Relaxed structures: amorphous Si57Al30Ca13 oxide

A learned potential made each cell by melting and quenching, and DFT then relaxed it at 0 K.

A cell of the glass, with its volume free (Al12Ca5O65Si21), relaxed in r2SCAN+rVV10:
103
Lattice="11.2738 0 0 0 11.2738 0 0 0 11.2738" pbc="T T T"
Si 5.463 1.085 0.097
O 8.805 2.093 0.131
O 0.35 4.805 0.137
O 2.478 7.338 0.067
Al 0.703 7.602 0.064
Si 8.13 9.246 0.216
O 7.954 10.881 0.324
O 1.297 2.314 0.448
O 6.901 8.305 0.431
O 0.432 9.305 0.411
Si 2.925 2.548 0.74
O 3.292 9.943 0.84
Al 5.897 7.023 1.004
Si 8.827 0.763 1.069
O 10.337 0.125 1.303
O 9.198 8.99 1.452
Si 10.634 9.795 1.484
O 6.023 1.222 1.573
O 0.186 6.837 1.6
Al 3.088 8.418 1.595
Si 0.511 5.236 1.711
O 4.621 7.715 1.922
O 6.835 6.091 2.171
O 3.286 2.664 2.285
O 1.977 4.971 2.278
O 8.505 1.296 2.567
O 10.722 4.466 2.675
Al 6.824 1.807 2.994
O 2.177 7.948 2.98
O 11.102 9.412 2.983
O 6.854 3.547 3.102
Al 3.175 4.126 3.189
O 4.646 5.02 3.288
Si 6.29 5.026 3.286
Ca 10.386 2.203 3.468
Al 0.547 7.706 3.605
Ca 7.935 7.865 3.86
O 10.064 7.013 3.954
Ca 4.233 7.244 4.043
Al 10.504 5.353 4.209
O 6.557 0.948 4.456
O 0.886 5.979 4.595
Al 10.855 10.058 4.579
O 11.132 0.487 4.719
O 6.623 5.842 4.699
O 6.024 8.656 4.67
O 2.713 4.054 4.989
O 10.096 3.902 5.114
O 0.847 8.909 5.144
O 3.536 9.188 5.235
O 9.373 9.533 5.352
O 4.386 1.856 5.605
Si 1.909 5.369 5.684
Si 5.69 0.942 5.797
O 7.609 3.745 5.913
Si 5.12 9.211 5.864
O 3.052 6.429 6.019
Si 2.143 9.444 6.042
Al 3.865 3.308 6.286
Si 9.099 3.443 6.326
Al 6.546 5.043 6.296
O 5.347 10.722 6.31
Al 0.453 0.638 6.38
O 1.921 10.978 6.435
O 9.176 1.803 6.503
O 5.013 4.462 6.843
O 0.627 2.232 6.934
O 1.094 4.824 6.967
Si 9.451 9.807 6.957
O 6.564 1.497 7.086
O 5.005 8.124 7.061
O 10.772 10.705 7.325
O 2.184 8.569 7.429
O 8.182 10.705 7.4
Si 8.056 1.046 7.46
Al 3.493 7.376 7.456
Si 1.341 3.393 7.74
O 9.467 4.272 7.691
O 9.612 8.382 7.733
O 2.955 3.226 7.805
O 7.188 5.694 7.792
Si 8.412 5.102 8.636
O 8.414 1.557 8.946
O 3.434 6.393 8.926
Ca 1.055 9.881 8.97
O 0.743 3.469 9.242
Ca 4.66 4.354 9.199
Si 9.731 7.793 9.247
O 9.133 6.314 9.414
O 2.818 10.751 9.619
O 0.014 7.692 9.721
O 7.877 4.052 9.779
Si 7.858 2.473 10.138
O 4.319 8.615 10.055
O 8.953 8.911 10.131
Si 3.817 7.121 10.337
O 6.283 2.163 10.406
Si 3.883 10.132 10.609
Si 1.24 3.645 10.736
O 5.345 10.901 10.7
O 2.878 3.907 10.938
O 5 6.184 10.958
O 3.935 1.614 11.242

A cell of the glass, with its volume free (Al10Ca5O62Si21), relaxed in r2SCAN+rVV10:
98
Lattice="10.8092 0 0 0 10.8092 0 0 0 10.8092" pbc="T T T"
O 5.003 4.819 0.016
Si 5.718 9.336 0.153
O 2.08 7.617 0.56
O 8.78 10.713 0.634
O 4.335 9.973 0.784
O 10.697 8.879 0.879
O 1.107 3.265 1.119
O 6.539 2.86 1.155
Ca 8.686 2.126 1.425
O 6.609 8.863 1.427
Si 4.387 4.98 1.518
O 2.802 5.33 1.473
Si 9.793 9.985 1.642
O 0.241 6.052 1.716
O 4.223 3.343 1.833
Si 1.772 6.583 1.776
O 8.471 6.72 1.761
Si 3.769 0.062 2.032
O 2.595 1.266 1.957
Al 2.478 3.158 2.155
Si 7.749 8.079 2.306
O 10.669 0.3 2.412
O 5.253 5.796 2.548
O 8.9 9.151 2.709
O 5.052 0.69 2.762
O 9.258 4.093 2.825
Al 9.688 5.821 2.81
Al 5.669 2.421 2.871
O 2.719 9.893 2.965
Al 1.432 0.429 3.084
O 2.139 7.19 3.198
O 7.401 2.33 3.433
O 6.936 7.687 3.615
O 2.357 3.678 3.783
Si 8.226 3.598 4.028
Al 6.25 6.096 3.956
Al 2.088 8.551 4.217
Ca 5.231 9.033 4.222
O 4.921 3.193 4.296
O 9.835 6.622 4.344
O 7.354 4.88 4.385
O 1.572 0.827 4.734
Si 3.518 3.691 4.928
O 0.461 8.845 4.863
O 9.099 3.08 5.295
O 5.453 6.797 5.312
Si 10.061 7.832 5.349
O 3.36 8.666 5.353
O 4.12 0.471 5.608
O 8.719 8.761 5.631
O 3.641 5.08 5.761
Si 2.622 1.153 5.93
O 6.33 9.926 5.999
O 2.963 2.711 6.11
Si 4.736 6.008 6.525
Si 5.172 0.052 6.783
Si 9.541 3.454 6.787
Si 7.61 9.16 6.754
O 0.11 4.223 6.896
O 10.434 7.413 6.913
Ca 0.048 10.389 7.021
Al 3.45 8.578 7.112
O 1.949 0.652 7.282
O 5.797 5.036 7.333
O 1.765 8.737 7.519
O 5.835 1.261 7.567
O 9.8 2.019 7.576
O 8.348 4.245 7.56
O 4.163 7.077 7.552
O 6.961 7.903 7.565
O 4.349 9.928 7.821
O 8.265 10.134 7.819
Si 0.906 7.455 7.939
O 1.723 6.106 8.019
Al 1.09 4.548 8.262
Si 7.012 4.715 8.313
Si 9.595 1.518 9.096
O 10.166 0.024 9.206
Al 6.301 1.286 9.218
O 1.71 3.127 9.238
Si 6.983 7.598 9.16
Ca 2.87 0.907 9.262
O 7.388 6.01 9.279
O 6.647 3.511 9.36
O 0.358 7.916 9.432
O 8.037 1.361 9.486
Al 8.41 10.194 9.681
O 0.082 4.865 9.813
O 8.235 8.379 9.869
O 5.63 8.017 9.992
O 6.447 10.458 10.032
O 4.887 1.988 10.118
O 10.128 2.463 10.315
O 1.898 10.102 10.329
Si 0.628 3.461 10.436
Ca 9.641 6.625 10.581
Si 1.166 8.762 10.645
Si 5.656 3.326 10.682

A cell of the glass, with its volume free (Al12Ca4O64Si21), relaxed in r2SCAN+rVV10:
101
Lattice="11.2674 0 0 0 11.2674 0 0 0 11.2674" pbc="T T T"
O 1.415 2.176 0.034
O 3.723 0.956 0.227
Si 1.068 9.326 0.412
O 6.541 3.743 0.456
Si 3.396 5.198 0.461
O 1.629 10.788 0.614
Si 2.24 1.019 0.803
O 9.008 3.489 1.212
Ca 0.079 3.868 1.163
O 1.988 5.61 1.2
O 6.778 8.528 1.174
Si 5.311 9.085 1.268
O 9.248 9.877 1.362
O 5.456 10.735 1.451
O 4.407 4.677 1.606
Si 5.992 4.462 1.823
O 6.927 5.795 1.996
O 0.861 8.66 1.956
O 7.479 1.289 2.242
O 10.58 1.932 2.327
Al 1.362 6.833 2.271
O 4.316 8.391 2.292
Al 7.983 9.17 2.272
O 1.957 1.349 2.401
O 11.042 6.151 2.445
Al 8.85 2.335 2.628
Si 6.328 0.247 2.652
Si 0.481 1.214 3.141
O 6.115 3.634 3.197
O 0.032 10.943 3.205
Si 7.662 6.406 3.319
O 8.368 7.861 3.302
Si 0.838 9.589 3.434
O 7.074 10.244 3.38
O 5.191 0.948 3.614
O 8.867 5.399 3.743
O 2.402 9.931 3.679
O 11.128 4.033 3.792
Si 10.465 5.542 3.838
O 2.235 7.232 3.773
Al 3.532 8.533 3.825
Al 5.618 2.491 4.343
O 8.829 2.703 4.364
O 6.509 6.64 4.422
O 0.831 1.81 4.629
O 0.174 8.768 4.599
O 2.257 4.05 4.81
Ca 3.259 0.376 4.927
Si 0.796 3.429 4.99
O 4.516 9.108 5.129
O 11.081 6.189 5.158
Al 1.041 7.391 5.206
Ca 6.717 8.827 5.167
O 6.766 1.945 5.63
O 4.435 2.804 5.705
Si 8.063 3.037 5.735
O 7.31 4.447 5.892
Al 6.248 5.8 5.932
Al 3.474 4.317 6.008
O 4.581 5.575 6.124
O 0.244 3.696 6.494
O 2.129 7.569 6.523
Al 5.521 2.018 6.948
O 6.649 7.207 6.948
O 2.342 11.045 6.877
O 4.694 0.526 7.135
O 8.772 2.745 7.186
Ca 3.643 9.105 7.179
O 2.497 4.71 7.48
Si 0.83 4.42 7.843
Al 2.222 6.513 7.888
Si 3.258 0.472 8.003
O 7.052 9.409 8.087
O 0.579 5.974 8.231
O 6.349 2.691 8.28
Si 7.278 7.786 8.289
O 8.018 0.616 8.351
Si 7.893 2.24 8.482
O 2.957 1.914 8.635
O 8.796 7.221 8.616
O 3.328 7.527 8.893
O 0.691 3.487 9.123
O 3.548 10.626 9.169
Si 7.426 10.631 9.171
Al 2.165 2.895 9.844
O 6.739 7.245 9.766
O 8.372 2.728 9.96
O 8.617 9.994 10.042
O 6.182 11.103 10.03
Si 8.303 6.758 10.145
O 3.099 4.196 10.533
Si 3.53 7.86 10.464
O 8.464 5.223 10.553
Al 4.566 10.991 10.579
O 11.026 9.336 10.787
O 4.515 9.118 11.025
O 2.08 8.254 11.056
Si 8.068 3.768 11.175
O 4.1 6.57 11.199
O 9.098 7.651 11.221
Si 9.456 9.249 11.176

A cell of the glass, with its volume free (Al10Ca5O62Si21), relaxed in r2SCAN+rVV10:
98
Lattice="10.6904 0 0 0 10.6904 0 0 0 10.6904" pbc="T T T"
Al 7.983 9.707 0.279
O 2.094 7.538 0.426
O 4.534 8.657 0.401
O 4.913 6.203 0.468
O 2.881 4.142 0.696
Si 5.765 7.531 0.694
O 3.937 0.554 0.774
Si 9.17 4.672 0.923
O 1.384 2.016 1.002
Al 4.511 4.619 1.017
O 8.992 8.516 1.189
Ca 6.088 1.494 1.37
O 7.806 5.293 1.489
O 8.075 0.259 1.652
O 10.164 4.274 2.13
Si 1.967 7.386 2.122
Al 3.849 9.968 2.067
O 6.35 7.608 2.184
O 10.673 0.464 2.284
O 0.446 7.984 2.336
Si 1.222 1.472 2.498
O 4.916 4.216 2.641
O 1.913 5.871 2.624
O 3.03 8.489 2.591
Si 9.571 8.161 2.657
Si 9.183 0.248 2.811
Al 7.37 6.327 2.795
O 5.32 10.451 2.855
O 2.446 0.414 3
Al 0.85 4.527 3.183
O 6.859 2.736 3.412
O 1.044 2.691 3.529
O 8.844 6.999 3.492
O 9.25 9.484 3.589
Si 5.925 4.041 3.857
O 8.952 1.284 4.019
O 6.857 5.337 4.155
Al 5.513 10.214 4.58
Si 2.722 0.272 4.69
Si 7.595 1.974 4.694
O 3.446 1.693 4.904
O 0.424 5.08 4.855
O 2.804 4.179 4.957
O 6.66 0.747 5.133
O 3.844 9.906 5.07
O 5.284 3.568 5.275
O 6.245 8.82 5.411
O 1.271 10.688 5.351
O 8.317 3.014 5.676
Si 3.79 3.07 5.653
Ca 8.78 5.311 5.725
Ca 8.507 8.941 5.721
Ca 10.443 2.081 5.783
Si 1.64 4.788 5.916
O 9.928 7.27 6.21
O 4.664 6.998 6.617
Si 5.848 8.055 6.78
O 0.972 3.66 6.877
O 2.472 5.816 6.857
Al 0.784 10.323 7.036
O 9.667 10.548 6.964
O 3.491 2.908 7.205
O 7.226 7.297 7.191
O 1.182 1.129 7.719
Si 3.772 6.221 7.722
Si 10.528 7.5 7.664
O 0.809 8.795 7.823
O 7.309 0.081 7.858
Al 1.957 2.625 8
O 5.509 9.013 8.076
O 9.28 4.459 8.172
Si 8.862 0.31 8.335
O 4.615 4.999 8.401
O 9.133 1.889 8.491
O 6.863 3.216 8.52
O 0.662 6.366 8.455
O 9.247 7.679 8.72
O 4.677 0.605 8.791
Si 6.024 10.399 8.775
Si 8.44 3.287 8.936
Al 7.629 7.068 8.924
O 3.422 7.296 8.897
Si 5.906 4.371 9.22
Al 10.66 4.976 9.152
O 6.975 5.56 9.374
O 1.132 3.643 9.456
O 2.786 1.956 9.625
O 2.685 9.77 9.749
O 9.172 10.172 9.696
Si 3.516 0.503 9.909
Si 3.219 8.25 10.151
O 6.974 8.011 10.335
O 6.541 10.542 10.314
Ca 10.653 8.064 10.417
O 8.747 3.435 10.562
O 5.439 3.609 10.593
Si 2.053 3.03 10.668
O 10.04 5.683 10.652

A cell of the glass, with its volume free (Al12Ca5O65Si21), relaxed in r2SCAN+rVV10:
103
Lattice="11.0114 0 0 0 11.0114 0 0 0 11.0114" pbc="T T T"
Si 8.757 2.83 0.111
Si 4.392 5.57 0.072
O 10.053 1.875 0.222
Al 10.114 9.123 0.244
O 7.396 2.227 0.644
O 0.135 5.757 0.652
Si 6.227 1.14 0.844
O 8.941 4.31 0.82
O 4.852 6.95 0.77
Al 3.83 2.822 0.936
Al 3.647 8.203 1.088
O 3.899 4.565 1.24
Ca 7.171 6.471 1.202
O 6.875 10.881 1.599
O 5.072 1.88 1.67
O 2.353 2.341 1.691
Si 10.08 5.071 1.694
O 4.63 9.461 1.701
O 2.284 7.475 1.908
O 10.527 8.834 1.914
O 7.115 8.341 2.245
Si 6.127 9.595 2.298
O 9.234 6.167 2.537
O 0 4.105 2.584
Ca 2.143 5.14 2.652
Al 0.887 8.084 2.764
O 8.812 2.304 2.966
O 6.69 4.587 3.001
O 0.459 1.218 3.14
Si 2.041 1.623 3.08
Al 10.434 2.617 3.355
O 2.994 0.333 3.508
Al 7.409 3.043 3.666
O 5.046 6.639 3.75
Ca 10.031 10.443 3.705
O 1.178 9.481 3.781
O 0.784 6.679 3.93
O 5.962 10.089 3.884
O 6.263 1.809 4.223
O 2.292 2.774 4.226
Si 6.201 5.544 4.216
Al 9.015 6.762 4.169
O 3.494 8.646 4.319
Si 2.582 9.981 4.355
Si 6.688 0.327 4.677
O 7.382 6.541 4.736
O 9.443 8.326 4.859
O 8.183 10.875 4.912
Si 4.274 7.414 4.972
O 10.681 3.039 5.084
O 8.084 3.757 5.127
O 5.451 4.61 5.323
O 9.894 5.62 5.28
Si 0.491 6.234 5.497
Ca 4.032 1.613 5.666
Si 9.523 4.015 5.707
O 3.428 6.189 5.665
Ca 7.338 8.778 5.673
Al 1.532 3.192 5.838
O 2.64 10.555 5.877
O 1.173 4.905 6.003
O 0.023 10.412 6.003
O 5.855 0.143 6.117
O 5.259 7.955 6.138
Si 4.189 4.874 6.345
O 3.28 3.571 6.436
Al 10.351 8.835 6.353
O 0.408 7.472 6.499
O 1.488 1.637 6.708
Si 1.302 0.03 6.797
O 9.619 3.867 7.288
O 9.067 9.18 7.552
Si 5.856 0.069 7.758
O 4.873 5.145 7.78
Al 4.828 8.148 7.856
O 4.856 1.338 8.092
O 3.191 7.635 8.089
O 7.397 0.091 8.218
O 5.104 9.781 8.233
O 1.475 10.262 8.188
O 7.52 5.167 8.258
O 9.995 0.608 8.486
Si 8.849 10.468 8.538
Si 8.887 4.384 8.611
Si 6.062 5.663 8.74
O 6.018 7.259 8.764
O 9.967 5.34 9.318
O 8.52 3.145 9.549
O 0.91 7.091 9.467
Si 2.512 7.265 9.465
Si 4.329 1.341 9.677
Al 2.017 10.143 9.822
O 3.081 0.425 10.044
O 3.132 5.921 10.127
Al 10.367 0.549 10.186
O 4.009 2.811 10.216
Si 10.66 6.445 10.233
O 9.029 10.203 10.229
O 5.767 5.121 10.282
O 5.66 0.704 10.397
O 2.8 8.599 10.468
O 9.602 7.586 10.612
O 0.475 10.276 10.736

A cell of the glass, with its volume free (Al10Ca5O62Si21), relaxed in r2SCAN+rVV10:
98
Lattice="10.9701 0 0 0 10.9701 0 0 0 10.9701" pbc="T T T"
O 9.878 5.808 0.004
O 4.193 4.821 0.29
O 7.033 5.246 0.426
Si 4.919 8.547 0.407
O 8.799 9.337 0.411
Al 10.33 10.197 0.54
O 7.063 0.233 0.882
O 10.319 3.345 0.955
O 1.769 2.195 1.07
O 10.39 0.77 1.189
O 4.5 1.105 1.154
O 6.354 8.583 1.157
Si 7.53 9.713 1.307
O 0.167 8.843 1.354
Si 0.235 2.089 1.494
O 3.729 8.512 1.534
O 6.889 2.95 1.819
Al 6.226 1.36 1.886
Si 7.067 4.554 1.871
Si 4.27 4.83 1.937
Al 3.15 1.945 2.049
O 3.28 6.001 2.418
O 3.837 3.427 2.54
O 5.735 5.192 2.577
O 8.432 5.034 2.66
Si 3.262 7.561 2.791
Si 0.247 8.342 2.852
O 7.948 9.691 2.906
O 0.314 2.16 3.13
O 10.141 7.152 3.2
O 1.713 7.79 3.176
O 6.217 0.565 3.496
Si 9.618 5.65 3.549
O 2.984 1.099 3.639
O 0.01 4.724 3.652
O 0.031 9.57 3.917
O 4.165 7.989 4.032
Ca 4.393 10.212 4.24
Si 7.346 10.513 4.179
Si 0.188 3.245 4.259
O 8.467 0.151 5.136
Si 2.415 1.557 5.089
O 1.718 3.152 5.109
O 9.137 5.723 5.081
O 9.943 2.803 5.201
O 6.443 9.569 5.182
Si 0.594 10.107 5.333
O 1.082 0.676 5.405
O 1.881 9.173 5.712
Ca 4.861 7.129 5.908
O 3.554 1.449 6.199
O 3.952 4.858 6.334
Ca 10.622 7.305 6.285
Al 8.081 5.376 6.402
Al 2.342 4.217 6.536
O 6.357 5.388 6.459
O 4.302 9.624 6.486
O 10.459 9.76 6.451
Al 9.003 10.699 6.74
Si 9.63 2.767 6.788
O 1.452 5.692 6.81
Al 6.064 9.794 6.948
O 8.418 3.797 7.072
O 8.543 6.94 7.113
Si 2.847 9.243 7.057
Si 5.228 4.555 7.297
O 9.148 1.351 7.442
O 0.049 3.266 7.413
O 6.074 0.467 7.503
O 3.038 7.663 7.462
O 5.543 3.012 7.56
O 6.122 8.101 7.622
Al 4.623 1.48 7.653
O 8.07 9.526 7.707
O 2.49 3.292 8
Si 1.902 6.636 8.097
Si 7.675 7.944 8.063
O 2.273 10.22 8.135
O 0.539 7.404 8.385
Ca 7.372 2.198 8.712
Si 1.061 2.966 8.68
O 5.126 5.27 8.766
O 0.846 1.504 9.192
O 4.366 1.305 9.396
O 2.675 5.971 9.358
O 8.009 7.265 9.507
Al 1.388 10.868 9.491
O 8.799 4.009 9.74
O 0.598 4.097 9.759
O 10.95 9.977 9.913
Si 4.186 5.813 9.981
Ca 10.366 7.848 10.212
Al 8.21 5.686 10.281
O 4.747 7.264 10.421
O 4.871 9.902 10.496
Si 4.047 0.336 10.639
Si 10.202 4.245 10.601
O 2.522 10.896 10.817
